Relaxed surfaces of Se18Bi25MnPbThS3 (P1)

Miller indices refer to the conventional cell with roughly a = 11.2 Å, b = 11.2 Å, c = 15.3 Å, alpha = 90.1°, beta = 68.7°, gamma = 120.1°. A slab's termination, or an adsorbate's site, needn't be the most stable one. Unless it was free, the lattice is the bulk crystal's, which may come from another functional.

A (001) slab (25 Bi, 1 Mn, 1 Pb, 3 S, 18 Se and 1 Th atoms, net moment 4.8 μB), relaxed in RPBE with the first 21 atoms held:
49
Lattice="11.1442 0 0 5.5703 9.6681 0 0 0 26.9836" pbc="T T F"
Se 11.889 4.222 11.197
Se 8.83 6.878 11.177
Se 12.701 8.188 11.176
Se 16.709 9.667 11.213
Se 4.032 1.516 11.297
Se 7.808 2.755 11.322
Se 4.846 5.398 11.31
Mn 5.59 3.219 13.076
Bi 8.662 0.542 13.2
Bi 1.65 1.813 13.187
Bi 9.503 4.617 13.216
Bi 13.539 5.907 13.218
Bi 6.324 7.337 13.2
Pb 10.372 8.79 13.246
Se 6.358 1.195 14.604
Se 3.37 3.616 14.556
Se 7.033 4.962 14.565
Se 10.314 2.298 14.707
Se 15.108 7.803 14.721
Se 11.179 6.326 14.788
Se 7.851 9.239 14.766
Se 8.746 0.413 7.74
Se 1.547 1.85 7.747
Se 5.562 3.201 7.712
Se 6.408 7.371 7.739
S 9.562 4.594 7.956
S 13.521 5.995 7.954
S 10.339 8.741 7.962
Bi 6.348 0.923 9.292
Bi 10.302 2.263 9.306
Bi 3.219 3.649 9.321
Bi 7.168 5.073 9.293
Th 11.143 6.445 9.293
Bi 15.12 7.775 9.314
Bi 7.938 9.245 9.321
Bi 3.946 1.377 18.44
Bi 7.924 2.747 18.416
Bi 11.916 4.133 18.412
Bi 4.749 5.521 18.44
Bi 8.716 6.904 18.428
Bi 12.703 8.287 18.436
Bi 16.684 9.662 18.455
Bi 9.524 4.593 20.248
Bi 8.714 0.464 20.28
Bi 1.559 1.849 20.281
Bi 5.549 3.216 20.271
Bi 13.491 5.975 20.263
Bi 6.339 7.357 20.285
Bi 10.311 8.738 20.27

A (001) slab with H added as an adsorbate (25 Bi, 1 H, 1 Mn, 1 Pb, 3 S, 18 Se and 1 Th atoms, net moment 5 μB), relaxed in RPBE with the first 31 atoms held:
50
Lattice="11.1442 0 0 5.5703 9.6681 0 0 0 26.9836" pbc="T T F"
Bi 6.339 7.357 5.449
Bi 8.714 0.464 5.454
Bi 1.559 1.849 5.453
Bi 5.549 3.216 5.462
Bi 9.524 4.593 5.486
Bi 13.491 5.975 5.471
Bi 10.311 8.738 5.463
Bi 3.946 1.377 7.294
Bi 7.924 2.747 7.318
Bi 11.916 4.133 7.322
Bi 4.749 5.521 7.294
Bi 8.716 6.904 7.305
Bi 12.703 8.287 7.298
Bi 16.684 9.662 7.279
Se 11.179 6.326 10.946
Se 10.314 2.298 11.026
Se 15.108 7.803 11.012
Se 7.851 9.239 10.968
Se 6.358 1.195 11.13
Se 3.37 3.616 11.178
Se 7.033 4.962 11.169
Bi 8.662 0.542 12.533
Bi 1.65 1.813 12.547
Bi 9.503 4.617 12.517
Bi 13.539 5.907 12.515
Bi 6.324 7.337 12.534
Pb 10.372 8.79 12.487
Mn 5.59 3.219 12.657
Se 4.032 1.516 14.436
Se 7.808 2.755 14.412
Se 4.846 5.398 14.424
Se 8.786 6.884 14.648
Se 11.893 4.256 14.67
Se 12.708 8.149 14.696
Se 16.711 9.664 14.656
Bi 3.306 3.47 16.364
Bi 7.123 5.03 16.436
Bi 15.265 7.915 16.412
Bi 6.433 0.874 16.458
Bi 10.33 2.344 16.477
Th 11.01 6.467 16.487
Bi 7.963 9.222 16.515
S 9.514 4.607 17.862
S 13.485 5.985 17.898
S 10.363 8.75 17.868
Se 8.782 0.43 18.041
Se 1.571 1.86 18.032
Se 5.58 3.15 18.04
Se 6.435 7.366 18.052
H 13.367 6.186 19.235

A (001) slab with H added as an adsorbate (25 Bi, 1 H, 1 Mn, 1 Pb, 3 S, 18 Se and 1 Th atoms, net moment 5 μB), relaxed in RPBE with the first 31 atoms held:
50
Lattice="11.1442 0 0 5.5703 9.6681 0 0 0 26.9836" pbc="T T F"
Bi 6.339 7.357 5.449
Bi 8.714 0.464 5.454
Bi 1.559 1.849 5.453
Bi 5.549 3.216 5.462
Bi 9.524 4.593 5.486
Bi 13.491 5.975 5.471
Bi 10.311 8.738 5.463
Bi 3.946 1.377 7.294
Bi 7.924 2.747 7.318
Bi 11.916 4.133 7.322
Bi 4.749 5.521 7.294
Bi 8.716 6.904 7.305
Bi 12.703 8.287 7.298
Bi 16.684 9.662 7.279
Se 11.179 6.326 10.946
Se 10.314 2.298 11.026
Se 15.108 7.803 11.012
Se 7.851 9.239 10.968
Se 6.358 1.195 11.13
Se 3.37 3.616 11.178
Se 7.033 4.962 11.169
Bi 8.662 0.542 12.533
Bi 1.65 1.813 12.547
Bi 9.503 4.617 12.517
Bi 13.539 5.907 12.515
Bi 6.324 7.337 12.534
Pb 10.372 8.79 12.487
Mn 5.59 3.219 12.657
Se 4.032 1.516 14.436
Se 7.808 2.755 14.412
Se 4.846 5.398 14.424
Se 0.007 0.008 14.63
Se 11.904 4.241 14.674
Se 8.841 6.879 14.695
Se 12.691 8.175 14.705
Bi 7.313 5.253 16.325
Bi 6.359 0.815 16.449
Bi 10.239 2.264 16.434
Bi 3.15 3.671 16.404
Bi 15.164 7.767 16.46
Bi 7.928 9.347 16.466
Th 11.195 6.427 16.62
S 9.521 4.612 17.848
S 13.581 5.959 17.883
S 10.361 8.751 17.859
Se 8.742 0.386 18.023
Se 1.502 1.907 18.02
Se 6.47 7.399 18.008
Se 5.429 3.019 18.29
H 4.551 2.051 18.992

A (001) slab with OH added as an adsorbate (25 Bi, 1 H, 1 Mn, 1 O, 1 Pb, 3 S, 18 Se and 1 Th atoms, net moment 4 μB), relaxed in RPBE with the first 31 atoms held:
51
Lattice="11.1442 0 0 5.5703 9.6681 0 0 0 26.9836" pbc="T T F"
Bi 6.339 7.357 5.449
Bi 8.714 0.464 5.454
Bi 1.559 1.849 5.453
Bi 5.549 3.216 5.462
Bi 9.524 4.593 5.486
Bi 13.491 5.975 5.471
Bi 10.311 8.738 5.463
Bi 3.946 1.377 7.294
Bi 7.924 2.747 7.318
Bi 11.916 4.133 7.322
Bi 4.749 5.521 7.294
Bi 8.716 6.904 7.305
Bi 12.703 8.287 7.298
Bi 16.684 9.662 7.279
Se 11.179 6.326 10.946
Se 10.314 2.298 11.026
Se 15.108 7.803 11.012
Se 7.851 9.239 10.968
Se 6.358 1.195 11.13
Se 3.37 3.616 11.178
Se 7.033 4.962 11.169
Bi 8.662 0.542 12.533
Bi 1.65 1.813 12.547
Bi 9.503 4.617 12.517
Bi 13.539 5.907 12.515
Bi 6.324 7.337 12.534
Pb 10.372 8.79 12.487
Mn 5.59 3.219 12.657
Se 4.032 1.516 14.436
Se 7.808 2.755 14.412
Se 4.846 5.398 14.424
Se 16.712 9.666 14.418
Se 11.857 4.272 14.665
Se 8.893 6.86 14.713
Se 12.675 8.12 14.726
Bi 10.316 2.268 16.391
Bi 3.212 3.669 16.436
Bi 15.114 7.802 16.386
Bi 7.947 9.224 16.385
Bi 6.335 0.929 16.454
Bi 7.164 5.07 16.459
Th 11.144 6.437 17.111
S 9.372 4.328 17.843
S 13.844 5.952 17.848
S 10.214 9.026 17.841
Se 8.728 0.356 17.992
Se 1.5 1.892 17.982
Se 5.552 3.2 18.041
Se 6.494 7.389 18.006
O 11.13 6.441 19.187
H 11.116 6.468 20.153

A (001) slab (25 Bi, 1 Mn, 1 Pb, 3 S, 18 Se and 1 Th atoms, net moment 4.8 μB), relaxed in RPBE with the first 31 atoms held:
49
Lattice="11.1442 0 0 5.5703 9.6681 0 0 0 26.9836" pbc="T T F"
Bi 6.339 7.357 5.449
Bi 8.714 0.464 5.454
Bi 1.559 1.849 5.453
Bi 5.549 3.216 5.462
Bi 9.524 4.593 5.486
Bi 13.491 5.975 5.471
Bi 10.311 8.738 5.463
Bi 3.946 1.377 7.294
Bi 7.924 2.747 7.318
Bi 11.916 4.133 7.322
Bi 4.749 5.521 7.294
Bi 8.716 6.904 7.305
Bi 12.703 8.287 7.298
Bi 16.684 9.662 7.279
Se 11.179 6.326 10.946
Se 10.314 2.298 11.026
Se 15.108 7.803 11.012
Se 7.851 9.239 10.968
Se 6.358 1.195 11.13
Se 3.37 3.616 11.178
Se 7.033 4.962 11.169
Bi 8.662 0.542 12.533
Bi 1.65 1.813 12.547
Bi 9.503 4.617 12.517
Bi 13.539 5.907 12.515
Bi 6.324 7.337 12.534
Pb 10.372 8.79 12.487
Mn 5.59 3.219 12.657
Se 4.032 1.516 14.436
Se 7.808 2.755 14.412
Se 4.846 5.398 14.424
Se 0.007 0.002 14.571
Se 11.89 4.224 14.605
Se 8.822 6.863 14.642
Se 12.717 8.185 14.644
Bi 3.223 3.646 16.436
Bi 7.946 9.241 16.448
Bi 6.354 0.921 16.474
Bi 10.309 2.266 16.459
Bi 7.169 5.069 16.481
Th 11.147 6.441 16.503
Bi 15.123 7.773 16.457
S 9.548 4.585 17.825
S 13.541 5.981 17.824
S 10.352 8.756 17.815
Se 8.749 0.407 18.027
Se 1.548 1.86 18.016
Se 6.428 7.37 18.032
Se 5.557 3.194 18.057
